Relaxed point defects in ScTaN2 (R-3m)

Each is one defect in a periodic cell, named by the atoms that it adds and removes. Nearby atoms may have rearranged, and its site needn't be the most stable one. Unless it was free, the lattice is the bulk crystal's, which may come from another functional.

One N vacancy (N29Sc15Ta15), relaxed in r2SCAN:
59
Lattice="-4.6697 -8.0882 0 4.6697 -6.2908 -5.1568 7.7829 0.8987 5.1568" pbc="T T T"
Sc 3.103 -8.986 -5.144
Sc 4.679 -6.299 -5.084
N 1.583 -13.459 -3.879
N 4.669 -8.119 -3.872
N 0.003 -10.797 -3.832
N 3.138 -10.793 -3.835
N 1.551 -8.087 -3.813
Ta 3.007 -12.562 -2.556
Ta 1.555 -9.963 -2.568
Ta 4.672 -9.801 -2.558
Ta 0.057 -7.149 -2.576
Ta 3.133 -7.13 -2.571
Ta 1.611 -4.614 -2.561
Ta 4.677 -4.535 -2.561
Ta 6.132 -7.147 -2.537
N 4.658 -11.674 -1.366
N -3.091 -8.989 -1.271
N -0.005 -8.984 -1.324
N 3.105 -9.023 -1.334
N 6.232 -9.018 -1.309
N 7.814 -6.278 -1.347
N 3.098 -3.578 -1.329
N 1.564 -11.678 -1.25
N 1.534 -6.297 -1.243
Sc 9.359 -5.395 -0.053
Sc 4.681 -2.721 -0.059
Sc 6.234 -10.79 0.003
Sc -1.556 -8.099 0.021
Sc 1.576 -8.079 -0.017
Sc 4.666 -8.113 0.021
Sc 7.751 -8.074 -0.036
Sc -0.01 -5.39 0.018
Sc 6.267 -5.367 0.049
Sc 1.559 -2.684 -0.021
Sc 3.115 -10.788 0.058
Sc 3.066 -5.361 0.05
N 3.116 -7.18 1.211
N 6.241 -7.189 1.344
N 4.67 -4.503 1.339
N 7.804 -4.491 1.329
N 10.877 -4.477 1.252
N 3.088 -1.779 1.297
N 6.232 -1.781 1.305
N 4.68 -9.895 1.354
N -0.002 -7.181 1.374
N 1.538 -4.485 1.361
Ta 6.238 -8.979 2.572
Ta 3.147 -8.855 2.572
Ta 1.639 -6.353 2.565
Ta 4.601 -6.393 2.563
Ta 3.183 -3.503 2.573
Ta 6.147 -3.539 2.588
Ta 4.663 -1.033 2.574
N 3.106 -5.392 3.819
N 6.244 -5.402 3.809
N 7.791 -2.712 3.79
N 6.223 -0.01 3.842
N 4.662 -2.695 3.943
Sc 4.665 -4.495 5.115
